Relaxed structures from a DFT study of a C dangling bond (backed by three Si) near the interface of SiO2 on 4H-SiC(1-100)

They can include metastable forms and reference structures, such as a clean host or a free molecule. Learned potentials proposed many of the starting structures, and made any amorphous part.

A periodic cell (C160H7O138Si224, net moment 1 μB), relaxed in HSE06:
529
Lattice="12.3112 10.0772 0 -12.3112 10.0772 0 -0.1149 0.7693 25.09" pbc="T T T"
Si -4.682 5.168 0.197
Si 4.532 5.28 0.184
C -4.541 7.073 0.21
C 7.77 7.073 0.209
C -7.698 7.193 0.165
C 4.613 7.194 0.165
H -9.269 10.028 0.187
H 3.042 10.029 0.187
Si -4.682 15.245 0.197
Si 4.532 15.357 0.185
Si 1.485 5.294 0.328
C 1.496 7.184 0.253
Si 1.485 15.372 0.328
C 1.497 17.261 0.253
Si -1.558 5.146 0.368
C -1.564 7.037 0.379
Si -1.558 15.223 0.368
C -1.564 17.114 0.379
Si 3.032 2.786 1.131
C -3.155 4.542 1.142
Si -9.247 7.762 1.141
Si -6.139 7.771 1.065
Si 3.064 7.762 1.141
Si 6.172 7.771 1.065
Si 3.032 12.863 1.132
C -3.155 14.619 1.142
C -6.232 14.655 1.062
C 6.08 14.655 1.062
Si -0.011 2.649 1.172
Si -3.121 2.697 1.241
C -0.006 4.536 1.187
C 3.04 4.679 1.195
Si -3.092 7.757 1.212
Si -0.025 7.76 1.195
Si 9.22 7.757 1.211
C -9.261 9.63 1.21
C -0.07 9.639 1.21
C 3.05 9.63 1.211
C -6.137 9.655 1.175
C -3.113 9.653 1.197
C 6.174 9.655 1.175
C 9.198 9.653 1.197
Si -0.011 12.726 1.173
Si -6.209 12.769 1.151
Si -3.121 12.774 1.241
Si 6.102 12.769 1.15
C -0.005 14.613 1.188
C 3.04 14.756 1.195
Si -0.025 17.837 1.195
C -0.07 19.716 1.209
C 1.535 2.087 2.039
Si -7.712 10.281 2.033
Si 4.599 10.281 2.033
C -7.756 12.179 2.012
C 1.535 12.165 2.04
C 4.556 12.179 2.012
C -1.563 2.081 2.083
Si -10.806 10.272 2.053
Si -4.641 10.267 2.103
Si -1.582 10.264 2.109
Si 1.506 10.272 2.053
Si 7.671 10.267 2.102
Si 10.729 10.263 2.108
C -4.673 12.163 2.079
C -1.563 12.158 2.083
C 7.638 12.163 2.078
Si -6.196 5.218 2.882
Si -3.127 5.212 2.925
Si 6.115 5.218 2.882
C -6.157 7.117 2.862
C 3.059 7.139 2.928
C 6.154 7.117 2.862
Si -3.127 15.289 2.925
C 3.059 17.216 2.928
Si -0.024 5.201 2.957
Si 3.05 5.252 2.957
C -3.099 7.108 2.959
C -0.021 7.101 2.953
Si -0.024 15.278 2.958
Si 3.05 15.329 2.957
C -3.098 17.185 2.959
C -0.021 17.178 2.953
Si -1.565 2.704 3.841
Si 1.518 2.707 3.821
C -4.663 4.595 3.808
C -1.58 4.591 3.823
C 1.516 4.597 3.848
C 4.59 4.601 3.811
Si -4.643 7.736 3.819
Si -1.559 7.732 3.844
Si 1.518 7.747 3.831
Si 7.668 7.736 3.819
Si -7.702 7.753 3.789
Si 4.609 7.753 3.789
C -10.806 9.635 3.829
C -7.711 9.641 3.812
C 1.505 9.636 3.83
C 4.6 9.641 3.812
Si -7.737 12.787 3.802
Si -4.656 12.784 3.836
Si -1.565 12.781 3.842
Si 1.518 12.784 3.821
Si 4.575 12.787 3.802
Si 7.656 12.784 3.835
C -4.663 14.672 3.808
C -1.58 14.668 3.823
C 1.516 14.674 3.849
C 4.59 14.678 3.811
Si -1.559 17.809 3.844
Si 1.518 17.824 3.831
C -4.638 9.624 3.856
C -1.571 9.621 3.863
C 7.673 9.624 3.855
C 10.741 9.621 3.862
Si -0.027 0.185 4.727
C -0.025 2.082 4.713
Si -9.259 10.262 4.703
Si -6.183 10.265 4.713
Si -3.103 10.26 4.74
Si -0.027 10.262 4.728
Si 3.052 10.262 4.703
Si 6.128 10.265 4.712
Si 9.208 10.259 4.739
C -9.263 12.158 4.702
C -6.196 12.158 4.692
C -3.107 12.157 4.721
C -0.025 12.159 4.714
C 3.049 12.158 4.702
C 6.116 12.158 4.693
C 9.204 12.157 4.72
Si -4.65 5.227 5.589
Si -1.572 5.226 5.6
Si 1.508 5.227 5.62
Si 4.59 5.228 5.585
C -7.71 7.124 5.575
C -4.641 7.118 5.594
C -1.562 7.116 5.615
C 1.514 7.121 5.612
C 4.601 7.124 5.575
C 7.67 7.118 5.594
Si -4.65 15.304 5.589
Si -1.572 15.302 5.6
Si 1.508 15.304 5.62
Si 4.591 15.305 5.586
C -1.562 17.192 5.615
C 1.514 17.198 5.612
Si -0.034 2.707 6.484
C -3.105 4.595 6.483
C -0.042 4.597 6.499
C 3.054 4.596 6.495
Si -6.176 7.745 6.475
Si -3.102 7.744 6.493
Si -0.029 7.743 6.505
Si 3.061 7.742 6.484
Si 6.135 7.746 6.474
C -9.263 9.631 6.48
C -6.178 9.633 6.482
C -3.096 9.632 6.508
C -0.029 9.631 6.501
C 3.049 9.631 6.48
C 6.133 9.633 6.482
C 9.215 9.632 6.506
Si -9.268 12.783 6.471
Si -6.187 12.782 6.458
Si -3.101 12.783 6.493
Si -0.034 12.784 6.485
Si 3.046 12.783 6.47
Si 6.126 12.782 6.459
Si 9.211 12.783 6.492
C -6.19 14.669 6.465
C -3.105 14.672 6.484
C -0.041 14.674 6.5
C 3.055 14.674 6.496
C 6.122 14.669 6.465
Si -3.102 17.82 6.492
Si -0.029 17.819 6.505
Si 3.061 17.819 6.484
C -0.029 19.707 6.499
C -7.723 12.155 7.324
C -4.649 12.157 7.348
C 4.59 12.155 7.324
C -1.56 2.088 7.394
C 1.497 2.079 7.355
Si -10.803 10.262 7.374
Si -7.721 10.26 7.353
Si -4.639 10.264 7.371
Si -1.558 10.267 7.398
Si 1.509 10.262 7.375
Si 4.591 10.26 7.353
Si 7.673 10.264 7.37
Si 10.753 10.266 7.396
C -1.56 12.166 7.396
C 1.5 12.157 7.353
C 7.665 12.157 7.35
C -6.166 7.117 8.243
C 6.144 7.117 8.242
Si -6.19 15.303 8.231
Si 6.123 15.302 8.232
Si -3.101 5.229 8.261
Si -0.05 5.226 8.281
Si 3.054 5.223 8.28
C -3.1 7.122 8.268
C -0.038 7.119 8.289
C 3.062 7.117 8.269
Si -3.102 15.306 8.262
Si -0.05 15.303 8.282
Si 3.055 15.301 8.28
C -3.1 17.198 8.268
C -0.037 17.195 8.289
C 3.063 17.195 8.269
Si 1.486 2.697 9.122
C -4.654 4.595 9.091
C 1.489 4.587 9.145
Si -7.688 7.732 9.14
Si -4.636 7.748 9.149
Si 4.622 7.732 9.139
Si 7.676 7.749 9.148
C -7.714 9.616 9.118
C -4.63 9.634 9.142
C 4.597 9.616 9.117
C 7.682 9.634 9.14
Si -7.72 12.782 9.075
Si -4.654 12.787 9.112
Si 1.493 12.776 9.119
Si 4.595 12.782 9.075
Si 7.665 12.785 9.116
C -4.656 14.674 9.092
C 1.49 14.666 9.146
Si -1.559 2.713 9.182
C -1.584 4.605 9.208
C 4.608 4.594 9.163
Si -1.581 7.749 9.184
Si 1.514 7.742 9.151
C -10.81 9.629 9.152
C -1.554 9.639 9.177
C 1.502 9.629 9.154
C 10.758 9.637 9.174
Si -1.559 12.79 9.185
C -1.584 14.682 9.211
C 4.609 14.671 9.163
Si -1.58 17.825 9.183
Si 1.514 17.82 9.151
C -9.259 12.123 9.904
C 3.055 12.123 9.905
C 6.111 12.147 9.95
Si -9.25 10.226 10.003
Si 3.062 10.226 10.003
Si -6.182 10.265 9.987
Si -3.095 10.275 10.045
Si 6.13 10.265 9.986
Si 9.218 10.275 10.041
C -6.204 12.147 9.95
C -3.124 12.159 10.007
C 9.197 12.157 10.014
C -0.014 2.097 10.102
Si -0.021 10.27 10.086
C -0.006 12.175 10.096
Si -0.022 20.347 10.082
Si -4.663 5.233 10.837
Si -4.665 15.314 10.837
Si 1.481 5.232 10.912
C -7.645 7.113 10.924
C -4.632 7.131 10.93
C 1.519 7.122 10.927
C 4.667 7.113 10.924
C 7.68 7.135 10.93
Si 1.483 15.314 10.912
C 1.518 17.204 10.928
Si 4.647 5.22 10.972
Si -1.596 5.255 11.014
C -1.602 7.149 10.989
Si -1.596 15.334 11.017
Si 4.649 15.297 10.973
C -1.601 17.228 10.99
Si -9.277 12.775 11.6
Si 3.04 12.776 11.601
C 3.033 4.586 11.733
Si -6.246 12.754 11.701
Si 6.07 12.753 11.7
C 3.034 14.664 11.733
C -3.193 4.564 11.776
Si 3.111 7.695 11.767
Si -6.136 7.806 11.824
Si -0.028 7.754 11.803
Si 6.176 7.807 11.824
C -9.236 9.568 11.785
C 3.077 9.568 11.785
C -6.173 9.68 11.752
C -3.095 9.69 11.832
C 6.14 9.68 11.751
C 9.222 9.698 11.83
Si -3.119 12.773 11.781
Si 9.21 12.763 11.784
C -6.106 14.626 11.844
C -3.196 14.647 11.78
C 6.208 14.625 11.845
Si -0.031 17.838 11.805
Si 3.111 17.773 11.767
Si -0.013 2.75 11.916
C -0.047 4.646 11.921
Si -3.141 7.815 11.868
C -0.013 9.616 11.881
Si 0.008 12.841 11.916
C -0.045 14.73 11.925
Si -3.138 17.899 11.868
C -0.018 19.702 11.879
C -1.565 12.107 12.538
C 1.614 2.05 12.644
Si -7.72 10.28 12.639
Si 4.594 10.28 12.639
C 1.621 12.128 12.648
C -7.798 12.169 12.578
C -4.713 12.2 12.63
C 4.518 12.17 12.578
C 7.605 12.2 12.624
C -1.576 2.087 12.705
Si -10.74 10.222 12.682
Si 1.573 10.22 12.684
Si -4.664 10.333 12.663
Si 7.649 10.335 12.659
Si -1.548 10.274 12.783
Si 10.762 10.293 12.786
O -3.617 4.943 13.128
O -3.625 15.025 13.131
O 3.28 6.922 13.218
O 3.281 17 13.218
O -0.08 7.096 13.304
O -0.075 17.178 13.305
Si 2.984 5.333 13.436
Si 2.987 15.411 13.437
O -5.926 7.506 13.452
O 6.385 7.509 13.452
O -3.342 7.568 13.5
Si -5.164 14.526 13.508
Si 7.154 14.523 13.506
O -3.343 17.649 13.498
Si 0.078 5.502 13.609
Si 0.079 15.584 13.614
H -1.643 2.478 13.728
O 2.12 2.526 13.923
O 2.128 12.602 13.926
O -5.008 12.915 13.864
O 7.315 12.912 13.861
H -7.68 9.83 14.045
H 4.634 9.831 14.044
Si -8.552 12.856 14.11
Si 3.767 12.857 14.112
O 1.561 5.247 14.179
O -10.577 9.717 14.212
O -4.705 9.729 14.177
O 1.74 9.718 14.214
O 7.608 9.732 14.174
O 1.563 15.324 14.18
O 3.996 4.403 14.309
Si -4.656 8.103 14.326
Si 7.655 8.106 14.325
O 4 14.482 14.309
O 10.822 9.837 14.36
O -1.489 9.862 14.365
O -5.679 5.118 14.843
O -0.92 5.086 14.806
O -5.687 15.2 14.842
O -0.919 15.173 14.811
O -8.12 12.166 15.478
O 4.199 12.168 15.479
O 2.79 7.745 15.746
Si 1.765 9.008 15.66
O 2.793 17.822 15.743
Si 1.766 19.083 15.659
O -4.657 7.833 15.919
O 7.655 7.836 15.918
O 0.236 8.543 15.948
Si -1.124 9.432 15.891
Si -1.124 19.498 15.888
O 0.239 18.614 15.954
Si -0.968 4.683 16.371
Si -0.968 14.761 16.373
Si -6.203 15.242 16.368
Si 6.109 15.242 16.367
O -1.286 3.099 16.457
O -7.233 6.414 16.451
O 5.076 6.414 16.456
O -1.288 13.18 16.467
O -2.355 8.689 16.593
O -2.353 18.763 16.601
O -10.019 10.101 16.742
O 2.291 10.102 16.745
Si -8.32 7.53 16.827
Si 3.988 7.531 16.83
O -0.797 10.702 16.811
O 11.514 10.702 16.795
Si -8.109 12.919 16.91
Si 4.204 12.919 16.912
O -6.824 13.868 16.948
O 5.489 13.869 16.951
O 2.959 3.854 17.104
O 0.457 4.927 17.138
O -2.176 5.449 17.099
O -7.68 9.027 17.082
O 4.629 9.027 17.084
O 2.96 13.931 17.105
O 0.458 15.006 17.139
O -2.174 15.531 17.102
O -4.879 5.272 17.235
Si -3.803 8.361 17.231
Si 8.507 8.36 17.233
O -4.877 15.346 17.232
Si -0.611 2.038 17.472
Si -0.611 12.12 17.478
O 0.937 2.426 17.716
Si -8.711 10.152 17.709
Si 3.599 10.153 17.711
O 0.938 12.504 17.72
Si 1.536 3.925 17.842
Si 1.536 14.004 17.843
O -8.119 11.647 17.917
O 4.193 11.647 17.919
Si -3.514 5.536 18.002
O -4.527 9.642 17.966
O 7.783 9.642 17.966
Si -3.514 15.612 18.002
O 3.261 7.114 18.221
O 3.265 17.19 18.218
O -3.636 7.145 18.324
O -3.643 17.221 18.326
O -1.272 2.146 18.933
O -1.271 12.226 18.94
O -3.444 4.373 19.147
O -3.446 14.449 19.148
O -9.109 9.604 19.181
O 3.201 9.605 19.183
O 1.808 4.333 19.379
O 1.809 14.41 19.38
Si -4.298 10.21 19.503
Si 8.012 10.21 19.503
Si -8.972 8.028 19.554
Si 3.338 8.029 19.556
O -2.729 9.797 19.643
O 9.581 9.797 19.642
O -4.428 11.87 19.786
O 7.882 11.871 19.784
O -7.499 7.78 20.156
O 4.812 7.781 20.157
Si -3.764 13.337 20.315
Si 8.547 13.337 20.314
O -0.613 8.183 20.367
O -0.614 18.259 20.366
Si -1.037 2.178 20.533
O 2.082 7.637 20.465
O -5.307 9.323 20.469
O 7.003 9.324 20.469
Si -1.037 12.257 20.54
O 2.083 17.714 20.462
Si -1.643 9.391 20.762
Si -1.643 19.467 20.761
Si 1.205 4.352 20.876
Si 1.206 14.429 20.878
O 0.188 3.104 21.018
O 0.189 13.182 21.025
O -2.414 2.811 21.089
O 0.403 5.757 21.056
Si 0.618 7.364 21.076
Si -6.207 8.079 21.073
Si 6.104 8.079 21.073
O -0.79 10.741 21.062
O 11.522 10.74 21.057
O -2.415 12.889 21.094
O 0.404 15.834 21.057
Si 0.618 17.441 21.074
O -5.383 6.689 21.255
O 6.928 6.69 21.255
O -4.537 14.271 21.435
O 7.776 14.271 21.435
O 2.429 4.155 21.954
O -2.631 8.98 21.964
O 9.681 8.98 21.964
O 2.431 14.233 21.955
Si -4.517 5.655 22.17
Si -4.518 15.733 22.17
O -3.078 6.433 22.361
O -3.078 16.51 22.361
O -6.826 8.36 22.533
O 5.485 8.36 22.533
O 0.636 7.903 22.585
O 0.637 17.982 22.584
Si -2.937 7.893 23.084
O -9.372 8.982 23.14
O 2.939 8.982 23.14
Si -2.936 17.97 23.083
Si 2.74 4.514 23.502
Si 2.741 14.591 23.503
Si -7.834 8.938 23.628
Si 4.477 8.938 23.628
O -4.997 5.474 23.722
Si 1.41 8.797 23.662
O -11.546 10.305 23.704
O 0.765 10.305 23.705
O -4.998 15.551 23.722
Si 1.41 18.874 23.662
O 4.09 5.423 23.766
O -7.338 10.499 23.759
O 4.972 10.499 23.759
O 4.091 15.5 23.767
O 1.458 5.425 23.921
O -4.307 8.24 23.928
O 8.005 8.24 23.928
O -1.816 10.948 23.916
O 10.495 10.948 23.915
O -4.66 10.979 23.883
O 7.651 10.979 23.882
O 1.458 15.502 23.922
H -1.622 5.499 24.048
H -1.622 15.576 24.048
O -1.663 8.114 24.066
O -1.663 18.191 24.065
Si -0.328 1.038 24.584
O 2.859 3.269 24.576
Si -0.327 11.115 24.585
Si -6.134 11.197 24.574
Si 6.177 11.197 24.574
Si -3.238 11.286 24.623
Si 9.073 11.286 24.623
O 2.859 13.346 24.576
O -0.091 2.654 24.785
O -0.091 12.731 24.785
O -6.347 12.804 24.764
O 5.964 12.804 24.764
O -3.227 12.905 24.832
O 9.084 12.905 24.832
